Relaxed crystal structures

Zn2Al2O5 (P63/mmc), relaxed in r2SCAN:
{"group": "P6_3/mmc", "cell": {"a": 3.007, "c": 26.035}, "sites": [["Zn", "4f", "1/3", "2/3", 0.0475], ["Al", "4f", "1/3", "2/3", 0.6568], ["O", "2a", 0, 0, 0], ["O", "4f", "1/3", "2/3", 0.179], ["O", "4f", "1/3", "2/3", 0.5918]]}

Zn2Al2O5 (Pmc21), relaxed in r2SCAN:
{"group": "Pmc2_1", "cell": {"a": 5.735, "b": 21.109, "c": 5.761}, "sites": [["Al", "2a", 0, 0.0002, 0], ["O", "4c", 0.2209, 0.9951, 0.2499], ["Zn", "2b", 0.5, 0.0481, 0.2511], ["Al", "4c", 0.2506, 0.0949, 0.7494], ["O", "2a", 0, 0.0898, 0.5299], ["O", "2a", 0, 0.09, 0.9701], ["O", "2b", 0.5, 0.1007, 0.5297], ["O", "2b", 0.5, 0.0998, 0.9699], ["Zn", "2a", 0, 0.1415, 0.251], ["Al", "2b", 0.5, 0.1898, -0.002], ["Al", "2b", 0.5, 0.192, 0.5042], ["O", "4c", 0.2804, 0.1942, 0.2493], ["O", "4c", 0.2789, 0.1851, 0.7509], ["Zn", "2a", 0, 0.2378, 0.7556], ["Al", "4c", 0.2472, 0.2824, 0.2494], ["O", "2a", 0, 0.2941, 0.0254], ["O", "2a", 0, 0.2831, 0.4615], ["O", "2b", 0.5, 0.2791, 0.0308], ["O", "2b", 0.5, 0.2839, 0.4678], ["Al", "2a", 0, 0.3871, 0.0181], ["Zn", "2a", 0, 0.3738, 0.5257], ["Zn", "2b", 0.5, 0.3675, -0.0426], ["Zn", "2b", 0.5, 0.3844, 0.4887], ["O", "4c", 0.2416, 0.3756, 0.2422], ["O", "4c", 0.2305, 0.3971, 0.7735], ["Zn", "4c", 0.2533, 0.4936, 0.762], ["O", "2a", 0, 0.4775, 0.0573], ["O", "2b", 0.5, 0.5178, -0.0157]]}

Zn2Al2O5 (C2/m), relaxed in r2SCAN:
{"group": "C2/m", "cell": {"a": 9.982, "b": 5.792, "c": 23.813, "beta": 97.79}, "sites": [["Al", "2b", 0, 0.5, 0], ["Zn", "4e", 0.25, 0.25, 0], ["O", "4i", 0.3516, 0, 0.05], ["O", "4i", 0.8468, 0, 0.0565], ["O", "8j", 0.0905, 0.2734, 0.05], ["Zn", "4i", 0.6986, 0, 0.1041], ["Zn", "4i", 0.1713, 0, 0.0913], ["Zn", "8j", 0.4403, 0.2428, 0.1057], ["O", "4i", 0.0597, 0, 0.1604], ["O", "4i", 0.5632, 0, 0.162], ["O", "8j", 0.3012, 0.266, 0.1624], ["Al", "4i", 0.8991, 0, 0.2078], ["Al", "8j", 0.6569, 0.247, 0.2068], ["O", "4i", 0.7491, 0, 0.248], ["O", "4i", 0.2317, 0, 0.2523], ["O", "8j", 0.5128, 0.2831, 0.2518], ["Zn", "4i", 0.4277, 0, 0.2755], ["Al", "4i", 0.1028, 0, 0.304], ["Zn", "4i", 0.7774, 0, 0.331], ["O", "4i", 0.9719, 0, 0.3558], ["O", "8j", 0.6931, 0.2795, 0.3558], ["O", "4i", 0.4545, 0, 0.36], ["Al", "4i", 0.3015, 0, 0.4017], ["Al", "8j", 0.0509, 0.2505, 0.4017], ["O", "4i", 0.1476, 0, 0.4429], ["O", "4i", 0.6304, 0, 0.4479], ["O", "8j", 0.9092, 0.2795, 0.448], ["Zn", "4i", 0.8253, 0, 0.4746], ["Al", "2d", 0, 0.5, 0.5]]}

Zn2Al2O5 (I212121), relaxed in r2SCAN:
{"group": "I2_12_12_1", "cell": {"a": 5.798, "b": 28.867, "c": 8.169}, "sites": [["Zn", "4a", 1.0051, 0, 0.25], ["Zn", "4a", 0.5085, 0, 0.25], ["O", "8d", 0.4798, 0.9957, 0.0103], ["Al", "4b", 0.25, 0.0548, 0.5], ["Zn", "4b", 0.75, 0.0555, 0.5], ["Zn", "4b", 0.25, 0.0529, 0], ["Zn", "4b", 0.75, 0.0531, 0], ["O", "8d", 0.2345, 0.0544, 0.2614], ["O", "8d", 0.7754, 0.0533, 0.24], ["Al", "8d", 0.0033, 0.1027, 0.2536], ["O", "8d", 0.4951, 0.1067, 0.9826], ["O", "8d", 0.4843, 0.0988, 0.5211], ["Al", "4b", 0.25, 0.1534, 0], ["Al", "4b", 0.75, 0.1531, 0], ["Zn", "8d", 0.499, 0.1509, 0.37], ["O", "8d", 0.7792, 0.1518, 0.2334], ["O", "8d", 0.2222, 0.1529, 0.2321], ["Al", "8d", 0, 0.2009, 0.2517], ["O", "8d", 0.5013, 0.1957, 0.9867], ["O", "8d", 0.5001, 0.2061, 0.5135], ["Al", "4b", 0.25, 0.25, 0.5], ["Zn", "4c", 0.5, 0.25, 0.1305], ["O", "8d", 0.2204, 0.2501, 0.2653]]}

Zn2Al2O5 (P-4m2), relaxed in r2SCAN:
{"group": "P-4m2", "cell": {"a": 5.717, "c": 22.371}, "sites": [["Zn", "1a", 0, 0, 0], ["Al", "4k", 0.2499, 0.5, 0.955], ["O", "4j", 0.2784, 0, 0.0501], ["O", "4k", 0.2784, 0.5, 0.0401], ["Zn", "2g", 0, 0.5, 0.0904], ["Al", "4j", 0.2495, 0, 0.1353], ["O", "4j", 0.2215, 0, 0.8595], ["O", "4k", 0.2213, 0.5, 0.8698], ["Zn", "2f", 0.5, 0.5, 0.1797], ["Al", "4j", 0.2473, 0, 0.7738], ["O", "4k", 0.2208, 0.5, 0.2301], ["O", "4j", 0.2217, 0, 0.2204], ["Zn", "2g", 0, 0.5, 0.7295], ["Al", "4k", 0.2563, 0.5, 0.3135], ["O", "4k", 0.2797, 0.5, 0.6804], ["O", "4j", 0.2794, 0, 0.6883], ["Zn", "4k", 0.2416, 0.5, 0.5897], ["Zn", "4j", 0.2395, 0, 0.6014], ["O", "4k", 0.2469, 0.5, 0.403], ["O", "4j", 0.2415, 0, 0.4349], ["Zn", "1d", 0, 0, 0.5]]}

MgZn3Al4O10 (Pmc21), no spin, relaxed in r2SCAN:
{"group": "Pmc2_1", "cell": {"a": 5.733, "b": 21.53, "c": 5.708}, "sites": [["Zn", "2a", 0, 0.0466, 0], ["Mg", "2a", 0, 0.3303, 0.4999], ["Mg", "2a", 0, 0.4202, 1.0487], ["Zn", "2b", 0.5, 0.1411, 0.9991], ["Zn", "2b", 0.5, 0.2327, 0.4929], ["Zn", "2b", 0.5, 0.3687, 0.7218], ["Zn", "4c", 0.2619, 0.4759, 0.5148], ["Al", "2a", 0, 0.1873, 0.2503], ["Al", "2a", 0, 0.1875, 0.7508], ["Al", "2b", 0.5, 0, 0.2499], ["Al", "2b", 0.5, 0.3794, 0.2237], ["Al", "4c", 0.2497, 0.0935, 0.4998], ["Al", "4c", 0.2498, 0.2809, -0.0001], ["O", "2a", 0, 0.0985, 0.2788], ["O", "2a", 0, 0.099, 0.722], ["O", "2a", 0, 0.2768, 0.2236], ["O", "2a", 0, 0.2766, 0.7748], ["O", "2a", 0, 0.4938, 0.7999], ["O", "2b", 0.5, 0.0886, 0.2781], ["O", "2b", 0.5, 0.0886, 0.7215], ["O", "2b", 0.5, 0.2787, 0.7844], ["O", "2b", 0.5, 0.2891, 0.2234], ["O", "2b", 0.5, 0.4761, 0.1918], ["O", "4c", 0.2198, 0.1925, 0.0026], ["O", "4c", 0.2205, 0.1819, 0.4994], ["O", "4c", 0.2695, 0.388, 0.4614], ["O", "4c", 0.2686, 0.3707, -0.0051], ["O", "4c", 0.2788, 0.0052, 0.5]]}

MgZn3Al4O10 (Pmc21), no spin, relaxed in r2SCAN:
{"group": "Pmc2_1", "cell": {"a": 5.741, "b": 20.647, "c": 5.788}, "sites": [["Al", "2a", 0, 0.0001, 0], ["O", "4c", 0.2206, 0.9953, 0.2499], ["Zn", "2b", 0.5, 0.0494, 0.2503], ["Al", "4c", 0.2508, 0.0967, 0.7499], ["O", "2a", 0, 0.0917, 0.531], ["O", "2a", 0, 0.0918, 0.9692], ["O", "2b", 0.5, 0.1024, 0.5304], ["O", "2b", 0.5, 0.1018, 0.9689], ["Zn", "2a", 0, 0.1435, 0.2507], ["Al", "2b", 0.5, 0.1944, -0.0032], ["Al", "2b", 0.5, 0.1952, 0.5036], ["O", "4c", 0.2807, 0.1971, 0.2483], ["O", "4c", 0.2792, 0.189, 0.7506], ["Zn", "2a", 0, 0.2424, 0.7537], ["Al", "4c", 0.2483, 0.2866, 0.2497], ["O", "2a", 0, 0.2984, 0.0295], ["O", "2a", 0, 0.2882, 0.4593], ["O", "2b", 0.5, 0.2862, 0.0333], ["O", "2b", 0.5, 0.2881, 0.4673], ["Al", "2a", 0, 0.3901, 0.007], ["Zn", "2a", 0, 0.3813, 0.524], ["Mg", "2b", 0.5, 0.3813, -0.0064], ["Mg", "2b", 0.5, 0.3864, 0.5152], ["O", "4c", 0.2448, 0.3845, 0.2452], ["O", "4c", 0.2385, 0.3974, 0.7717], ["Zn", "4c", 0.2517, 0.498, 0.7625], ["O", "2a", 0, 0.4827, 0.0341], ["O", "2b", 0.5, 0.5101, -0.0005]]}

Zn2Al2O5 (Pmc21), relaxed in r2SCAN:
{"group": "Pmc2_1", "cell": {"a": 5.75, "b": 21.501, "c": 5.723}, "sites": [["Zn", "2a", 0, 0.0465, 0], ["Zn", "2a", 0, 0.3318, 0.4886], ["Zn", "2a", 0, 0.4083, 0.9403], ["Zn", "2b", 0.5, 0.1408, 0.9994], ["Zn", "2b", 0.5, 0.2326, 0.4954], ["Zn", "2b", 0.5, 0.3673, 0.721], ["Zn", "4c", 0.2557, 0.4801, 0.5042], ["Al", "2a", 0, 0.1865, 0.2512], ["Al", "2a", 0, 0.1877, 0.7494], ["Al", "2b", 0.5, 0.0001, 0.2504], ["Al", "2b", 0.5, 0.3817, 0.2327], ["Al", "4c", 0.2497, 0.0934, 0.5006], ["Al", "4c", 0.253, 0.2798, 0.0033], ["O", "2a", 0, 0.0981, 0.2797], ["O", "2a", 0, 0.0987, 0.722], ["O", "2a", 0, 0.2758, 0.2224], ["O", "2a", 0, 0.2779, 0.7747], ["O", "2a", 0, 0.4882, 0.7913], ["O", "2b", 0.5, 0.0887, 0.279], ["O", "2b", 0.5, 0.0886, 0.7216], ["O", "2b", 0.5, 0.2771, 0.7885], ["O", "2b", 0.5, 0.2886, 0.2278], ["O", "2b", 0.5, 0.4751, 0.1914], ["O", "4c", 0.2185, 0.192, 0.0024], ["O", "4c", 0.22, 0.1817, 0.4997], ["O", "4c", 0.2716, 0.3897, 0.4725], ["O", "4c", 0.2757, 0.3685, 0.001], ["O", "4c", 0.2793, 0.0051, 0.5005]]}

Zn2Al2O5 (P21), relaxed in r2SCAN:
{"group": "P2_1", "cell": {"a": 5.788, "b": 5.742, "c": 21.702, "beta": 93.37}, "sites": [["Zn", "2a", 0.0101, 0.0046, 0.0457], ["Zn", "2a", 0.0774, 0.5071, 0.3257], ["Zn", "2a", 0.0892, 0.0787, 0.4044], ["Zn", "2a", 0.5309, 0.0038, 0.1392], ["Zn", "2a", 0.551, 0.5, 0.2296], ["Zn", "2a", 0.5794, 0.7266, 0.3654], ["Zn", "2a", 0.3664, 0.4599, 0.4786], ["Zn", "2a", 0.8647, 0.4498, 0.468], ["Al", "2a", 0.0407, 0.2554, 0.1845], ["Al", "2a", 0.0407, 0.7546, 0.1846], ["Al", "2a", 0.5, 0.2545, 0], ["Al", "2a", 0.5802, 0.2372, 0.3736], ["Al", "2a", 0.2702, 0.5044, 0.0922], ["Al", "2a", 0.7705, 0.5043, 0.0922], ["Al", "2a", 0.3132, 0.0041, 0.2762], ["Al", "2a", 0.8084, 0.0044, 0.2766], ["O", "2a", 0.0212, 0.2846, 0.0966], ["O", "2a", 0.0213, 0.7253, 0.097], ["O", "2a", 0.0608, 0.2258, 0.2732], ["O", "2a", 0.0609, 0.7818, 0.2731], ["O", "2a", 0.1167, 0.2273, 0.4847], ["O", "2a", 0.5194, 0.2838, 0.0877], ["O", "2a", 0.5194, 0.7249, 0.0877], ["O", "2a", 0.5602, 0.7909, 0.2747], ["O", "2a", 0.5607, 0.2278, 0.2839], ["O", "2a", 0.6093, 0.2206, 0.467], ["O", "2a", 0.2595, 0.0068, 0.1891], ["O", "2a", 0.8236, 0.007, 0.1894], ["O", "2a", 0.2588, 0.5041, 0.1797], ["O", "2a", 0.8206, 0.5041, 0.1797], ["O", "2a", 0.3545, 0.4752, 0.3852], ["O", "2a", 0.8125, 0.4714, 0.3791], ["O", "2a", 0.3547, 0.003, 0.3648], ["O", "2a", 0.8054, 0.0024, 0.365], ["O", "2a", 0.2813, 0.5046, 0.0048], ["O", "2a", 0.7207, 0.5046, 0.0047]]}

Zn2Al2O5 (C2/m), relaxed in r2SCAN:
{"group": "C2/m", "cell": {"a": 42.917, "b": 5.749, "c": 5.732, "beta": 89.87}, "sites": [["Zn", "4i", 0.0233, 0, 0.7492], ["Zn", "4i", 0.1655, 0, 0.236], ["Zn", "4i", 0.2043, 0, 0.6856], ["Zn", "4i", 0.0704, 0.5, 0.7479], ["Zn", "4i", 0.1166, 0.5, 0.2444], ["Zn", "4i", 0.1848, 0.5, 0.4699], ["Zn", "8j", 0.24, 0.2357, 0.2437], ["Al", "4i", 0.0934, 0, -0.0011], ["Al", "4i", 0.0939, 0, 0.4975], ["Al", "2b", 0, 0.5, 0], ["Al", "2d", 0, 0.5, 0.5], ["Al", "4i", 0.1909, 0.5, 0.9824], ["Al", "8j", 0.0468, 0.2498, 0.2494], ["Al", "8j", 0.1401, 0.2534, 0.7504], ["O", "4i", 0.0491, 0, 0.0286], ["O", "4i", 0.0494, 0, 0.4705], ["O", "4i", 0.138, 0, 0.9689], ["O", "4i", 0.1391, 0, 0.5229], ["O", "4i", 0.2449, 0, 0.5497], ["O", "4i", 0.0444, 0.5, 0.028], ["O", "4i", 0.0444, 0.5, 0.4702], ["O", "4i", 0.1391, 0.5, 0.5356], ["O", "4i", 0.1444, 0.5, 0.9753], ["O", "4i", 0.2376, 0.5, 0.9483], ["O", "8j", 0.0961, 0.2187, 0.75], ["O", "8j", 0.091, 0.22, 0.2478], ["O", "8j", 0.1948, 0.2688, 0.2195], ["O", "8j", 0.1846, 0.276, 0.7494], ["O", "8j", 0.0025, 0.2794, 0.2502]]}

Zn2Al2O5 (P21), relaxed in r2SCAN:
{"group": "P2_1", "cell": {"a": 5.812, "b": 5.692, "c": 22.037, "beta": 94.47}, "sites": [["Zn", "2a", 0.0132, 0.0046, 0.0445], ["Zn", "2a", 0.0924, 0.5144, 0.3252], ["Zn", "2a", 0.119, 0.0901, 0.4001], ["Zn", "2a", 0.5413, 0.0045, 0.1388], ["Zn", "2a", 0.5664, 0.504, 0.2248], ["Zn", "2a", 0.6055, 0.742, 0.3657], ["Al", "2a", 0.3798, 0.453, 0.4724], ["Zn", "2a", 0.8692, 0.4572, 0.4701], ["Al", "2a", 0.0541, 0.2554, 0.1829], ["Al", "2a", 0.0538, 0.754, 0.1822], ["Al", "2a", 0.5, 0.2543, 0], ["Zn", "2a", 0.6054, 0.2603, 0.3625], ["Al", "2a", 0.2764, 0.504, 0.091], ["Al", "2a", 0.7773, 0.504, 0.091], ["Al", "2a", 0.3332, 0.002, 0.2736], ["Al", "2a", 0.8287, 0.0024, 0.2741], ["O", "2a", 0.0282, 0.2828, 0.0957], ["O", "2a", 0.0281, 0.7256, 0.0955], ["O", "2a", 0.0811, 0.2312, 0.2717], ["O", "2a", 0.0803, 0.7791, 0.2701], ["O", "2a", 0.1434, 0.2571, 0.4834], ["O", "2a", 0.5257, 0.2825, 0.0868], ["O", "2a", 0.5257, 0.7259, 0.0869], ["O", "2a", 0.5808, 0.7829, 0.2748], ["O", "2a", 0.58, 0.2204, 0.2731], ["O", "2a", 0.611, 0.2486, 0.4952], ["O", "2a", 0.2718, 0.0044, 0.1876], ["O", "2a", 0.839, 0.0045, 0.1879], ["O", "2a", 0.2705, 0.5045, 0.1771], ["O", "2a", 0.8342, 0.5044, 0.1771], ["O", "2a", 0.3676, 0.4923, 0.3931], ["O", "2a", 0.8501, 0.5009, 0.3846], ["O", "2a", 0.3719, 0.998, 0.361], ["O", "2a", 0.8414, 1.0013, 0.3617], ["O", "2a", 0.2819, 0.5042, 0.0049], ["O", "2a", 0.7209, 0.5042, 0.0049]]}

Zn2Al2O5 (Pmc21), relaxed in r2SCAN:
{"group": "Pmc2_1", "cell": {"a": 3.009, "b": 9.244, "c": 13.036}, "sites": [["Zn", "2a", 0, 0.028, 0], ["Zn", "2a", 0, 0.4611, 0.4893], ["Zn", "2b", 0.5, 0.2142, 0.625], ["Zn", "2b", 0.5, 0.2812, 0.1193], ["Al", "2a", 0, 0.0115, 0.2571], ["Al", "2a", 0, 0.4854, 0.7429], ["Al", "2b", 0.5, 0.2377, 0.362], ["Al", "2b", 0.5, 0.2641, 0.8724], ["O", "2a", 0, 0.078, 0.6276], ["O", "2a", 0, 0.1083, 0.3878], ["O", "2a", 0, 0.3619, 0.3237], ["O", "2a", 0, 0.3665, 0.8882], ["O", "2a", 0, 0.4211, 0.1189], ["O", "2b", 0.5, 0.1099, 0.7943], ["O", "2b", 0.5, 0.1434, 0.2303], ["O", "2b", 0.5, 0.1669, 0.9942], ["O", "2b", 0.5, 0.3241, 0.4942], ["O", "2b", 0.5, 0.3828, 0.7288]]}
